Relaxed point defects in AlGaSSe (R3m)

Each is one defect in a periodic cell, named by the atoms that it adds and removes. Nearby atoms may have rearranged, and its site needn't be the most stable one. Unless it was free, the lattice is the bulk crystal's, which may come from another functional.

Se in place of one Ga atom (Al12Ga11S12Se13, charge -1), loosely relaxed in r2SCAN+rVV10:
48
Lattice="-5.4911 9.5109 0 -7.3215 2.1135 -7.9542 -9.1519 1.0568 7.9542" pbc="T T T"
Al -11.017 8.552 -7.834
Se -12.703 10.859 -6.34
Ga -8.997 5.173 -5.471
Ga -10.851 8.541 -5.344
Se -14.422 10.701 -4.697
Se -10.952 4.178 -4.357
Se -12.824 7.413 -4.363
Se -9.082 7.267 -4.255
Se -7.283 4.148 -4.213
Se -10.704 10.367 -3.808
S -7.529 8.389 -1.333
S -3.677 2.197 -1.063
S -9.225 5.246 -1.067
S -16.523 5.337 -1.088
S -20.119 11.629 -1.091
S -7.366 2.105 -1.007
S -14.697 8.448 -0.968
S -11.094 8.386 -1.021
S -12.875 5.238 -0.923
S -5.478 5.338 -0.943
S -18.347 8.483 -0.925
S -16.533 11.625 -0.873
Al -9.237 9.54 -0.256
Al -5.521 3.186 -0.056
Al -7.388 6.363 -0.125
Al -9.167 3.188 -0.003
Al -1.854 3.186 0.011
Al -14.695 6.326 0.045
Al -11.012 6.288 -0.009
Al -12.858 9.504 -0.014
Al -12.91 3.151 0.126
Al -16.512 9.493 0.065
Ga -9.138 9.577 2.221
Ga -5.451 3.171 2.423
Ga -7.371 6.292 2.355
Ga -9.1 3.187 2.476
Ga -14.721 6.271 2.541
Ga -10.969 6.287 2.468
Ga -16.434 9.469 2.545
Ga -12.775 9.505 2.468
Ga -12.946 3.081 2.653
Se -10.841 8.458 3.583
Se -10.9 2.122 3.671
Se -7.261 2.118 3.669
Se -12.793 5.299 3.703
Se -9.119 5.303 3.714
Se -14.554 8.441 3.712
Al -14.833 10.522 7.386

Se in place of one Ga atom (Al12Ga11S12Se13, charge -3), loosely relaxed in r2SCAN+rVV10:
48
Lattice="-5.4911 9.5109 0 -7.3215 2.1135 -7.9542 -9.1519 1.0568 7.9542" pbc="T T T"
Al -11.151 8.833 -7.78
Se -12.802 10.532 -6.642
Ga -9.033 5.165 -5.527
Ga -10.814 8.522 -5.332
Se -7.301 3.94 -4.5
Se -10.955 4.187 -4.354
Se -12.809 7.401 -4.344
Se -9.064 7.223 -4.236
Se -10.759 10.4 -3.868
Se -14.876 10.46 -3.911
S -7.505 8.471 -1.408
S -16.472 5.325 -1.054
S -7.313 2.156 -1.022
S -3.665 2.166 -0.963
S -12.797 5.283 -0.97
S -9.097 5.347 -0.976
S -14.648 8.449 -1.016
S -18.361 8.516 -0.967
S -10.993 8.458 -0.895
S -16.48 11.659 -0.879
S -5.494 5.397 -0.829
Al -9.068 9.521 -0.056
Al -12.91 3.152 0.001
Al -5.501 3.23 -0.01
Al -9.116 3.264 -0.041
Al -14.629 6.345 -0.007
Al -10.924 6.3 -0.004
Al -18.306 6.425 -0.026
Al -16.516 9.478 -0.033
Al -12.851 9.553 -0.042
Al -7.159 6.709 0.168
Ga -9.139 3.167 2.421
Ga -12.861 9.503 2.423
Ga -13.045 3.06 2.535
Ga -5.468 3.164 2.451
Ga -14.734 6.253 2.465
Ga -10.998 6.259 2.464
Ga -16.488 9.419 2.454
Ga -8.954 9.411 2.467
Ga -7.477 6.44 2.629
Se -10.977 2.081 3.539
Se -10.993 8.451 3.515
Se -7.318 2.109 3.649
Se -12.85 5.255 3.655
Se -14.632 8.411 3.666
Se -9.245 5.179 3.762
S -12.619 9.528 6.546
Al -14.641 10.45 7.225

Se in place of one Ga atom (Al12Ga11S12Se13, charge -5), relaxed in r2SCAN+rVV10:
48
Lattice="-5.4911 9.5109 0 -7.3215 2.1135 -7.9542 -9.1519 1.0568 7.9542" pbc="T T T"
Se -12.618 10.519 -6.668
Ga -9.011 5.194 -5.506
Ga -10.856 8.354 -5.329
Se -7.282 3.92 -4.535
Se -10.96 4.186 -4.381
Se -12.87 7.35 -4.213
Se -9.059 7.167 -4.105
Se -10.712 10.317 -3.882
Se -14.821 10.482 -3.937
S -7.474 8.492 -1.342
S -10.96 2.207 -0.966
S -7.272 2.162 -0.993
S -12.785 5.217 -0.979
S -16.457 5.351 -1.036
S -14.599 8.436 -0.977
S -3.656 2.149 -0.895
S -9.064 5.346 -0.903
S -10.954 8.424 -0.879
S -5.412 5.445 -0.83
Al -9.129 3.237 -0.069
Al -14.537 6.386 -0.075
Al -12.863 9.5 -0.087
Al -12.99 2.877 0.008
Al -5.483 3.299 -0.01
Al -10.968 6.239 -0.029
Al -18.273 6.445 -0.015
Al -9.074 9.499 -0.028
Al -6.998 6.749 0.209
Al -17.332 9.927 0.237
Al -20.013 9.964 0.175
Ga -9.159 3.148 2.388
Ga -5.483 3.205 2.449
Ga -14.705 6.218 2.393
Ga -11.04 6.235 2.446
Ga -12.842 9.498 2.372
Ga -13.059 3.082 2.514
Ga -16.565 9.428 2.502
Ga -8.953 9.395 2.477
Ga -7.421 6.437 2.639
Se -10.993 8.435 3.512
Se -10.974 2.113 3.587
Se -7.326 2.102 3.602
Se -14.648 8.402 3.584
Se -9.234 5.189 3.707
Se -12.87 5.279 3.711
S -12.719 9.639 6.342
S -11.075 6.3 6.861
Al -14.599 10.495 7.207

Se in place of one Ga atom (Al12Ga11S12Se13, charge +2, atomic moments summing to 0.6 μB), loosely relaxed in r2SCAN+rVV10:
48
Lattice="-5.4911 9.5109 0 -7.3215 2.1135 -7.9542 -9.1519 1.0568 7.9542" pbc="T T T"
Ga -9.281 5.354 -5.562
Ga -10.971 8.309 -5.543
Se -7.3 2.122 -5.409
Se -14.691 10.55 -4.384
Se -10.982 4.233 -4.251
Se -7.36 4.413 -4.347
Se -12.805 7.389 -4.251
Se -10.805 10.421 -4.3
Se -9.116 7.395 -4.234
S -3.69 2.123 -1.079
S -12.799 5.286 -1.064
S -5.498 5.262 -1.063
S -18.297 8.463 -1.076
S -11.001 8.451 -1.051
S -7.33 2.112 -1.038
S -9.163 5.267 -1.043
S -14.651 8.464 -1.042
S -16.473 11.616 -1.042
S -16.484 5.281 -0.904
S -7.343 8.441 -0.927
S -20.146 11.622 -0.894
Al -12.757 3.205 -0.054
Al -10.978 6.342 -0.056
Al -7.327 6.266 -0.07
Al -14.581 6.37 -0.069
Al -16.478 9.512 -0.053
Al -12.819 9.515 -0.055
Al -9.22 9.549 -0.083
Al -9.155 3.161 -0.048
Al -5.507 3.162 -0.048
Ga -12.7 3.22 2.423
Ga -7.302 6.206 2.398
Ga -10.969 6.346 2.445
Ga -14.534 6.402 2.402
Ga -16.465 9.51 2.439
Ga -12.798 9.525 2.444
Ga -9.262 9.602 2.384
Ga -9.131 3.173 2.451
Ga -5.509 3.158 2.462
Se -10.952 2.103 3.691
Se -7.326 2.106 3.693
Se -12.806 5.287 3.692
Se -9.139 5.302 3.694
Se -14.63 8.463 3.679
Se -10.954 8.454 3.684
Al -14.673 10.558 7.83
Al -11.055 4.265 7.871
Al -12.814 7.322 7.888

Se in place of one Ga atom (Al12Ga11S12Se13, charge -2, atomic moments summing to 0.6 μB), loosely relaxed in r2SCAN+rVV10:
48
Lattice="-5.4911 9.5109 0 -7.3215 2.1135 -7.9542 -9.1519 1.0568 7.9542" pbc="T T T"
Al -11.137 8.789 -7.831
Se -12.798 10.542 -6.6
Ga -9.055 5.155 -5.505
Ga -10.843 8.476 -5.385
Se -7.299 4.008 -4.417
Se -10.968 4.185 -4.321
Se -12.811 7.404 -4.343
Se -9.081 7.249 -4.226
Se -14.819 10.467 -3.953
Se -10.794 10.41 -3.94
S -7.498 8.476 -1.374
S -7.319 2.155 -1.006
S -3.668 2.164 -0.964
S -16.474 5.328 -1.049
S -12.799 5.29 -0.984
S -9.097 5.346 -0.981
S -18.361 8.507 -0.957
S -14.645 8.456 -0.998
S -5.502 5.39 -0.852
S -10.987 8.459 -0.911
S -16.473 11.65 -0.909
Al -12.89 3.158 -0.037
Al -5.503 3.228 -0.007
Al -9.129 3.264 -0.041
Al -14.63 6.342 -0.009
Al -10.926 6.303 -0.012
Al -18.308 6.411 -0.017
Al -16.514 9.484 -0.029
Al -12.835 9.549 -0.032
Al -9.083 9.526 -0.049
Al -7.173 6.676 0.144
Ga -9.15 3.167 2.43
Ga -12.84 9.502 2.434
Ga -13.009 3.094 2.493
Ga -5.468 3.16 2.455
Ga -14.722 6.263 2.47
Ga -10.994 6.266 2.461
Ga -16.486 9.419 2.456
Ga -8.978 9.43 2.467
Ga -7.477 6.402 2.6
Se -10.998 2.075 3.557
Se -10.973 8.442 3.555
Se -7.318 2.108 3.652
Se -12.842 5.254 3.658
Se -14.624 8.413 3.666
Se -9.239 5.188 3.766
S -12.633 9.522 6.561
Al -14.641 10.459 7.255

Se in place of one Ga atom (Al12Ga11S12Se13, charge -4, atomic moments summing to 0.3 μB), loosely relaxed in r2SCAN+rVV10:
48
Lattice="-5.4911 9.5109 0 -7.3215 2.1135 -7.9542 -9.1519 1.0568 7.9542" pbc="T T T"
Se -12.75 10.585 -6.652
Ga -9.027 5.169 -5.523
Ga -10.868 8.48 -5.351
Se -7.307 3.96 -4.466
Se -10.962 4.187 -4.364
Se -12.846 7.377 -4.273
Se -9.078 7.218 -4.228
Se -10.752 10.366 -3.873
Se -14.878 10.464 -3.916
S -7.507 8.467 -1.398
S -16.468 5.328 -1.079
S -7.295 2.168 -1.007
S -18.349 8.465 -1.007
S -14.692 8.464 -0.961
S -3.67 2.154 -0.934
S -12.818 5.226 -0.941
S -9.093 5.362 -0.943
S -11.012 8.442 -0.879
S -16.444 11.689 -0.943
S -5.414 5.439 -0.81
Al -9.118 3.275 -0.06
Al -9.076 9.5 -0.052
Al -12.933 2.939 0.034
Al -5.491 3.282 -0.008
Al -14.618 6.334 -0.02
Al -10.968 6.263 -0.013
Al -18.285 6.394 -0.029
Al -16.628 9.582 -0.004
Al -12.872 9.551 -0.043
Al -7.033 6.766 0.204
Al -20.035 9.904 0.154
Ga -9.157 3.162 2.403
Ga -12.88 9.506 2.419
Ga -13.056 3.067 2.53
Ga -5.477 3.184 2.454
Ga -14.741 6.245 2.457
Ga -11.032 6.259 2.457
Ga -8.962 9.405 2.464
Ga -16.531 9.45 2.454
Ga -7.453 6.438 2.632
Se -11.006 8.455 3.51
Se -10.983 2.097 3.56
Se -7.329 2.115 3.636
Se -14.655 8.41 3.647
Se -9.249 5.19 3.729
Se -12.868 5.279 3.691
S -12.665 9.549 6.447
Al -14.628 10.453 7.191

Se in place of one Al atom (Al11Ga12S12Se13, charge +1), relaxed in r2SCAN+rVV10:
48
Lattice="-5.4911 9.5109 0 -7.3215 2.1135 -7.9542 -9.1519 1.0568 7.9542" pbc="T T T"
Ga -7.318 2.136 -5.568
Ga -9.247 5.335 -5.463
Ga -10.991 8.359 -5.508
Se -7.305 4.237 -4.457
Se -14.632 10.575 -4.488
Se -10.976 10.58 -4.488
Se -10.993 4.211 -4.223
Se -12.822 7.402 -4.244
Se -9.153 7.416 -4.21
S -7.301 2.121 -1.004
S -3.68 2.116 -1.021
S -9.195 5.226 -1.03
S -12.826 5.271 -1.038
S -5.491 5.259 -1.032
S -7.584 8.315 -1.047
S -18.274 8.437 -1.045
S -11.064 8.443 -1.03
S -14.636 8.513 -1.036
S -19.863 11.434 -1.044
S -16.387 11.579 -1.045
S -16.512 5.553 -0.941
Al -12.686 3.151 -0.067
Al -9.132 3.138 -0.008
Al -5.491 3.17 -0.007
Al -1.939 3.246 0.028
Al -7.36 6.235 -0.049
Al -11 6.327 -0.048
Al -14.555 6.444 -0.02
Al -16.47 9.503 -0.02
Al -12.834 9.539 -0.005
Al -9.28 9.52 -0.038
Ga -12.708 3.209 2.404
Ga -7.324 6.247 2.416
Ga -14.549 6.414 2.441
Ga -9.244 9.552 2.432
Ga -9.153 3.156 2.487
Ga -5.505 3.163 2.501
Ga -10.97 6.344 2.454
Ga -16.477 9.505 2.481
Ga -12.829 9.523 2.495
Se -10.985 2.102 3.713
Se -7.333 2.113 3.729
Se -12.796 5.279 3.677
Se -9.148 5.286 3.687
Se -10.988 8.445 3.697
Se -14.65 8.463 3.73
Se -9.159 1.116 7.623
Al -12.777 7.299 7.923

Se in place of one Al atom (Al11Ga12S12Se13, charge -1), relaxed in r2SCAN+rVV10:
48
Lattice="-5.4911 9.5109 0 -7.3215 2.1135 -7.9542 -9.1519 1.0568 7.9542" pbc="T T T"
Ga -7.195 2.17 -5.616
Ga -9.257 5.306 -5.461
Ga -11.004 8.353 -5.462
Se -14.578 10.596 -4.581
Se -7.311 4.244 -4.404
Se -10.958 10.555 -4.377
Se -12.87 7.386 -4.254
Se -11.017 4.173 -4.239
Se -9.171 7.379 -4.193
S -7.534 8.329 -1.102
S -7.334 2.115 -0.994
S -3.719 2.112 -1.019
S -9.225 5.188 -1.03
S -5.522 5.226 -1.009
S -12.84 5.277 -1.04
S -16.6 5.705 -0.961
S -18.333 8.432 -1.022
S -11.103 8.446 -1.03
S -14.652 8.53 -0.985
S -19.836 11.279 -1.003
S -16.434 11.592 -0.972
Se -15.77 3.556 -0.066
Al -11.018 6.323 -0.09
Al -7.404 6.346 -0.146
Al -9.183 9.438 -0.149
Al -9.162 3.134 0.003
Al -5.517 3.149 -0.009
Al -12.832 3.153 -0.041
Al -1.977 3.233 0.031
Al -3.677 6.179 0.029
Al -14.649 6.382 -0.042
Al -16.521 9.491 -0.01
Al -12.849 9.537 -0.002
Ga -7.333 6.26 2.328
Ga -9.212 9.544 2.327
Ga -12.741 3.184 2.425
Ga -10.989 6.337 2.409
Ga -14.583 6.4 2.423
Ga -5.516 3.147 2.496
Ga -9.148 3.159 2.493
Ga -16.502 9.489 2.495
Ga -12.825 9.523 2.49
Se -10.954 8.443 3.643
Se -10.977 2.103 3.714
Se -7.335 2.104 3.747
Se -12.802 5.286 3.667
Se -9.153 5.31 3.653
Se -14.644 8.46 3.721

Se in place of one Al atom (Al11Ga12S12Se13, charge -3), loosely relaxed in r2SCAN+rVV10:
48
Lattice="-5.4911 9.5109 0 -7.3215 2.1135 -7.9542 -9.1519 1.0568 7.9542" pbc="T T T"
Ga -9.043 5.208 -5.607
Ga -11.013 8.599 -5.604
Ga -7.144 2.248 -4.893
Se -9.19 7.388 -4.477
Se -10.954 4.214 -4.41
Se -12.811 7.436 -4.389
Se -14.642 10.565 -4.289
Se -7.343 4.435 -3.962
Se -10.821 10.474 -3.992
S -7.521 8.336 -1.261
S -7.336 2.125 -0.99
S -3.673 2.093 -0.979
S -9.263 5.221 -0.989
S -5.515 5.285 -0.983
S -11.097 8.414 -0.985
S -16.48 11.618 -0.955
S -12.962 5.177 -0.889
S -18.349 8.432 -0.853
S -14.648 8.425 -0.927
Al -7.406 6.425 -0.182
Al -9.118 9.398 -0.184
Al -13.103 3.006 -0.051
Al -5.485 3.176 -0.064
Al -11.116 6.282 -0.072
Al -16.436 9.496 -0.072
Al -9.201 3.133 -0.02
Al -12.906 9.498 -0.035
Al -15.027 5.775 0.083
Se -15.866 3.481 0.814
Ga -7.31 6.388 2.308
Ga -9.09 9.499 2.299
Ga -12.834 3.076 2.434
Ga -5.485 3.187 2.395
Ga -11.009 6.339 2.371
Ga -16.435 9.554 2.41
Ga -12.799 9.554 2.44
Ga -9.134 3.187 2.456
Ga -14.74 6.391 2.473
Se -12.835 5.268 3.586
Se -9.135 5.358 3.568
Se -10.919 8.459 3.554
Se -10.938 2.127 3.691
Se -7.276 2.158 3.675
Se -14.614 8.508 3.686
S -9.227 3.576 6.433
S -12.494 9.261 6.453
Al -10.847 4.131 7.789
Al -12.832 7.569 7.799

Se in place of one Al atom (Al11Ga12S12Se13, charge -5), loosely relaxed in r2SCAN+rVV10:
48
Lattice="-5.4911 9.5109 0 -7.3215 2.1135 -7.9542 -9.1519 1.0568 7.9542" pbc="T T T"
Se -8.061 2.528 -7.187
Ga -11.102 8.553 -5.635
Ga -9.065 5.363 -5.513
Ga -7.579 2.324 -4.935
Se -10.948 4.197 -4.389
Se -12.854 7.417 -4.365
Se -9.306 7.51 -4.357
Se -11.054 10.645 -4.315
Se -7.342 4.477 -3.958
Se -14.807 10.452 -4.048
S -7.589 8.064 -1.479
S -16.168 5.824 -1.38
S -12.784 5.158 -1.163
S -14.711 8.751 -1.061
S -20.065 11.545 -1.149
S -5.466 5.193 -0.954
S -10.846 8.566 -1.041
S -16.473 11.62 -0.97
S -7.239 2.032 -0.912
S -18.336 8.373 -0.869
S -3.476 2.054 -0.83
S -9.267 5.15 -0.838
Al -12.908 3.109 -0.178
Al -7.415 6.3 -0.205
Al -14.402 6.595 -0.175
Al -16.565 9.528 -0.052
Al -9.085 3.075 -0.045
Al -5.41 3.074 -0.048
Al -17.861 5.999 0.028
Al -11.5 6.639 0.008
Al -8.728 9.354 -0.042
Al -12.775 9.07 0.069
Ga -12.888 3.226 2.326
Ga -14.729 6.377 2.326
Ga -7.35 6.413 2.326
Ga -9.153 3.118 2.426
Ga -5.504 3.145 2.419
Ga -11.031 6.396 2.374
Ga -9.189 9.377 2.419
Ga -16.548 9.56 2.434
Ga -12.8 9.521 2.463
Se -9.171 5.288 3.531
Se -11.065 2.178 3.644
Se -12.872 5.303 3.594
Se -14.696 8.499 3.628
Se -7.314 2.135 3.716
Se -11.031 8.427 3.752
Al -12.796 7.473 7.805

Se in place of one Al atom (Al11Ga12S12Se13, charge -2, atomic moments summing to 0.6 μB), loosely relaxed in r2SCAN+rVV10:
48
Lattice="-5.4911 9.5109 0 -7.3215 2.1135 -7.9542 -9.1519 1.0568 7.9542" pbc="T T T"
Ga -9.096 5.221 -5.576
Ga -11.02 8.515 -5.557
Ga -7.169 2.193 -5.061
Se -10.971 4.201 -4.367
Se -9.19 7.37 -4.406
Se -12.832 7.406 -4.342
Se -14.642 10.556 -4.337
Se -7.333 4.362 -4.064
Se -10.854 10.484 -4.077
S -7.508 8.332 -1.202
S -7.336 2.101 -0.989
S -3.678 2.092 -0.987
S -9.241 5.21 -1.008
S -5.513 5.267 -0.999
S -11.083 8.427 -1.012
S -16.464 11.602 -0.981
S -12.898 5.218 -0.941
S -18.353 8.449 -0.921
S -14.647 8.432 -0.932
Al -7.398 6.396 -0.165
Al -9.126 9.403 -0.162
Al -12.969 3.06 -0.059
Al -5.491 3.165 -0.054
Al -11.061 6.307 -0.078
Al -9.184 3.133 -0.02
Al -14.87 6.109 -0.031
Al -16.472 9.492 -0.048
Al -12.865 9.493 -0.016
Se -15.878 3.571 0.616
Ga -7.319 6.345 2.325
Ga -9.14 9.495 2.329
Ga -12.822 3.094 2.429
Ga -5.493 3.171 2.415
Ga -11 6.345 2.386
Ga -14.721 6.369 2.443
Ga -16.458 9.526 2.437
Ga -9.143 3.171 2.46
Ga -12.807 9.537 2.463
Se -12.836 5.269 3.582
Se -9.148 5.331 3.598
Se -10.95 8.449 3.619
Se -10.958 2.113 3.688
Se -7.294 2.141 3.688
Se -14.627 8.479 3.686
S -9.231 3.58 6.519
S -12.59 9.314 6.63
Al -10.902 4.17 7.827
Al -12.84 7.485 7.857

S in place of one Ga atom (Al12Ga11S13Se12, charge +1), loosely relaxed in r2SCAN+rVV10:
48
Lattice="-5.4911 9.5109 0 -7.3215 2.1135 -7.9542 -9.1519 1.0568 7.9542" pbc="T T T"
Al -10.978 8.417 -7.899
S -8.157 2.61 -6.032
Ga -9.265 5.443 -5.523
Ga -10.982 8.546 -5.401
Se -7.316 4.142 -4.609
Se -14.501 10.63 -4.596
Se -10.95 4.203 -4.267
Se -12.806 7.378 -4.24
Se -9.138 7.434 -4.188
Se -11.003 10.596 -4.235
S -7.319 2.115 -0.994
S -3.653 2.11 -1.033
S -12.764 5.247 -1.045
S -5.441 5.246 -1.046
S -16.463 5.334 -0.967
S -9.146 5.252 -1.049
S -11.015 8.443 -1.043
S -7.346 8.425 -0.963
S -18.308 8.493 -1.022
S -14.642 8.493 -1.043
S -16.467 11.615 -0.978
S -20.136 11.628 -0.908
Al -7.291 6.248 -0.118
Al -14.546 6.377 -0.127
Al -9.221 9.523 -0.055
Al -5.476 3.149 -0.022
Al -9.143 3.164 -0.007
Al -10.96 6.34 -0.049
Al -16.475 9.507 -0.003
Al -12.814 9.514 -0.023
Al -12.765 3.182 0.059
Ga -7.233 6.182 2.336
Ga -14.442 6.343 2.333
Ga -9.316 9.523 2.425
Ga -12.852 3.111 2.546
Ga -9.133 3.186 2.483
Ga -5.481 3.152 2.482
Ga -10.961 6.341 2.454
Ga -16.483 9.515 2.489
Ga -12.825 9.483 2.483
Se -10.921 2.114 3.718
Se -7.317 2.094 3.696
Se -12.765 5.276 3.698
Se -9.085 5.365 3.674
Se -14.676 8.357 3.674
Se -11.006 8.426 3.738
Al -14.656 10.587 7.713
Al -11.032 4.284 7.913

S in place of one Ga atom (Al12Ga11S13Se12, charge -1), loosely relaxed in r2SCAN+rVV10:
48
Lattice="-5.4911 9.5109 0 -7.3215 2.1135 -7.9542 -9.1519 1.0568 7.9542" pbc="T T T"
S -7.958 2.417 -6.25
Ga -9.178 5.342 -5.607
Ga -10.981 8.542 -5.405
Se -7.331 3.944 -4.741
Se -10.929 4.224 -4.345
Se -12.806 7.384 -4.255
Se -9.124 7.35 -4.271
Se -10.954 10.532 -4.151
Se -14.944 10.421 -3.832
S -16.429 5.457 -1.233
S -12.727 5.276 -1.061
S -18.338 8.532 -1.068
S -7.316 8.461 -1.059
S -3.636 2.094 -0.958
S -7.284 2.156 -1.032
S -14.597 8.496 -1.043
S -10.941 8.475 -0.967
S -20.102 11.677 -1.006
S -16.474 11.677 -0.989
S -9.076 5.326 -0.921
S -5.491 5.321 -0.914
Al -14.557 6.37 -0.177
Al -16.471 9.531 -0.096
Al -12.79 3.21 0.043
Al -9.116 3.177 -0.025
Al -5.468 3.176 0.004
Al -10.951 6.365 -0.002
Al -20.124 9.562 0.048
Al -12.782 9.554 -0.049
Al -7.276 6.429 0.118
Al -9.084 9.497 0.086
Ga -14.549 6.265 2.281
Ga -9.149 3.13 2.44
Ga -16.515 9.471 2.395
Ga -12.857 9.483 2.432
Ga -12.903 3.082 2.537
Ga -5.492 3.169 2.48
Ga -11.009 6.328 2.484
Ga -7.326 6.499 2.632
Ga -9.085 9.383 2.583
Se -10.95 2.048 3.637
Se -9.185 5.224 3.636
Se -14.714 8.326 3.573
Se -7.326 2.078 3.674
Se -12.846 5.255 3.675
Se -11.092 8.441 3.679
Al -9.138 1.241 7.568
Al -10.956 4.29 7.838

S in place of one Ga atom (Al12Ga11S13Se12, charge -3), loosely relaxed in r2SCAN+rVV10:
48
Lattice="-5.4911 9.5109 0 -7.3215 2.1135 -7.9542 -9.1519 1.0568 7.9542" pbc="T T T"
Al -11.184 8.858 -7.768
S -12.802 10.373 -6.771
Ga -9.047 5.214 -5.515
Ga -10.817 8.53 -5.33
Se -7.297 3.985 -4.501
Se -10.956 4.226 -4.331
Se -12.804 7.429 -4.312
Se -9.065 7.265 -4.223
Se -14.828 10.508 -3.964
Se -10.777 10.437 -3.91
S -7.512 8.516 -1.371
S -7.313 2.181 -1.003
S -3.674 2.195 -0.971
S -16.464 5.312 -0.978
S -12.789 5.316 -0.985
S -9.104 5.369 -0.978
S -18.345 8.528 -0.978
S -14.647 8.478 -1.015
S -5.501 5.409 -0.858
S -10.994 8.483 -0.888
S -16.466 11.678 -0.88
Al -12.873 3.194 0.006
Al -9.116 3.296 -0.033
Al -5.497 3.263 -0.004
Al -10.922 6.323 0.001
Al -14.604 6.379 0
Al -18.323 6.454 -0.016
Al -16.519 9.499 -0.031
Al -12.851 9.574 -0.033
Al -9.087 9.564 -0.04
Al -7.135 6.733 0.182
Ga -9.125 3.198 2.429
Ga -12.863 9.528 2.429
Ga -13.014 3.094 2.543
Ga -5.464 3.201 2.463
Ga -14.717 6.296 2.47
Ga -11.004 6.292 2.475
Ga -16.497 9.459 2.457
Ga -8.976 9.456 2.482
Ga -7.466 6.452 2.636
Se -11.002 8.481 3.538
Se -10.956 2.114 3.557
Se -7.306 2.13 3.652
Se -12.848 5.28 3.672
Se -14.64 8.454 3.666
Se -9.246 5.207 3.772
S -12.609 9.571 6.582
Al -14.639 10.444 7.298

S in place of one Ga atom (Al12Ga11S13Se12, charge -5), relaxed in r2SCAN+rVV10:
48
Lattice="-5.4911 9.5109 0 -7.3215 2.1135 -7.9542 -9.1519 1.0568 7.9542" pbc="T T T"
Ga -8.979 5.121 -5.466
Ga -11.043 8.684 -5.463
Se -9.2 7.373 -4.458
Se -14.423 10.683 -4.522
Se -10.976 4.207 -4.333
Se -12.814 7.388 -4.328
Se -7.342 4.398 -3.929
Se -10.853 10.465 -3.929
S -7.236 8.496 -1.175
S -9.233 5.115 -1.1
S -11.167 8.484 -1.079
S -3.689 2.04 -0.915
S -7.385 2.073 -0.923
S -5.556 5.274 -0.917
S -14.734 8.384 -0.902
S -16.579 11.58 -0.897
S -18.368 8.409 -0.796
S -12.881 5.245 -0.734
Al -5.479 3.166 -0.069
Al -1.845 3.036 -0.018
Al -9.258 3.107 -0.031
Al -3.779 6.383 -0.014
Al -7.768 6.554 0.011
Al -9.183 9.025 0.009
Al -16.471 9.509 0.029
Al -12.929 9.451 -0.021
Al -10.525 6.603 0.086
Al -13.242 3.188 0.177
Al -14.847 5.957 0.177
S -15.451 3.767 1.188
Ga -5.435 3.189 2.397
Ga -11.004 6.321 2.449
Ga -7.308 6.441 2.411
Ga -9.046 9.458 2.405
Ga -9.154 3.205 2.453
Ga -16.434 9.539 2.504
Ga -12.788 9.497 2.461
Ga -12.892 3 2.616
Ga -14.831 6.376 2.617
Se -7.275 2.144 3.625
Se -12.844 5.273 3.628
Se -9.133 5.314 3.666
Se -10.941 8.449 3.657
Se -10.89 2.122 3.753
Se -14.594 8.546 3.764
S -9.252 3.35 6.589
S -12.696 9.329 6.599
Al -8.988 1.148 7.231

S in place of one Ga atom (Al12Ga11S13Se12, charge -2, atomic moments summing to 0.6 μB), loosely relaxed in r2SCAN+rVV10:
48
Lattice="-5.4911 9.5109 0 -7.3215 2.1135 -7.9542 -9.1519 1.0568 7.9542" pbc="T T T"
Al -11.168 8.835 -7.786
S -12.798 10.335 -6.747
Ga -9.092 5.233 -5.522
Ga -10.823 8.505 -5.341
Se -7.317 3.915 -4.677
Se -10.967 4.23 -4.308
Se -12.808 7.42 -4.318
Se -9.047 7.271 -4.186
Se -14.764 10.532 -3.994
Se -10.845 10.476 -3.959
S -7.497 8.517 -1.343
S -7.32 2.185 -0.994
S -3.679 2.186 -0.981
S -16.477 5.323 -0.974
S -12.779 5.32 -0.969
S -9.086 5.376 -0.965
S -14.65 8.496 -1.015
S -18.357 8.552 -0.97
S -10.984 8.495 -0.905
S -16.464 11.68 -0.892
S -5.497 5.399 -0.85
Al -12.874 3.191 -0.013
Al -9.121 3.298 -0.023
Al -5.5 3.252 -0.003
Al -10.91 6.337 0
Al -14.612 6.386 -0.015
Al -18.334 6.465 -0.032
Al -16.517 9.51 -0.024
Al -12.842 9.577 -0.03
Al -9.088 9.565 -0.043
Al -7.143 6.71 0.17
Ga -9.148 3.207 2.448
Ga -12.842 9.521 2.443
Ga -12.99 3.112 2.523
Ga -5.475 3.185 2.464
Ga -14.697 6.304 2.458
Ga -10.986 6.297 2.482
Ga -16.482 9.453 2.469
Ga -8.983 9.477 2.482
Ga -7.475 6.42 2.62
Se -10.982 2.102 3.589
Se -10.969 8.476 3.574
Se -7.324 2.128 3.663
Se -12.841 5.283 3.67
Se -14.628 8.435 3.687
Se -9.244 5.219 3.808
S -12.626 9.572 6.599
Al -14.638 10.459 7.348

S in place of one Ga atom (Al12Ga11S13Se12, charge -4, atomic moments summing to 0.3 μB), relaxed in r2SCAN+rVV10:
48
Lattice="-5.4911 9.5109 0 -7.3215 2.1135 -7.9542 -9.1519 1.0568 7.9542" pbc="T T T"
Ga -8.984 5.124 -5.448
Ga -11.042 8.68 -5.445
Se -14.384 10.706 -4.596
Se -9.194 7.375 -4.453
Se -10.973 4.205 -4.325
Se -12.817 7.4 -4.317
Se -7.344 4.389 -3.922
Se -10.859 10.468 -3.923
S -9.247 5.19 -1.064
S -7.292 8.462 -1.117
S -11.111 8.421 -1.046
S -3.696 2.041 -0.938
S -7.386 2.074 -0.941
S -5.563 5.272 -0.94
S -14.717 8.38 -0.914
S -16.577 11.597 -0.911
S -12.879 5.245 -0.766
S -18.367 8.414 -0.799
Al -9.259 3.122 -0.034
Al -1.823 3.051 0.001
Al -5.512 3.15 -0.045
Al -10.899 6.383 0.027
Al -7.544 6.407 -0.026
Al -3.76 6.4 0.003
Al -9.196 9.283 -0.03
Al -12.911 9.443 -0.027
Al -16.456 9.518 0.021
Al -13.236 3.153 0.199
Al -14.874 5.972 0.202
S -15.424 3.78 1.171
Ga -5.422 3.202 2.418
Ga -7.321 6.45 2.404
Ga -9.044 9.445 2.397
Ga -9.145 3.213 2.452
Ga -10.98 6.339 2.46
Ga -16.436 9.541 2.497
Ga -12.778 9.492 2.46
Ga -12.883 3.012 2.645
Ga -14.816 6.375 2.647
Se -7.266 2.142 3.612
Se -12.829 5.282 3.652
Se -9.125 5.332 3.661
Se -10.919 8.452 3.655
Se -10.881 2.123 3.75
Se -14.593 8.55 3.761
S -9.259 3.344 6.589
S -12.704 9.326 6.593
Al -9.009 1.135 7.236
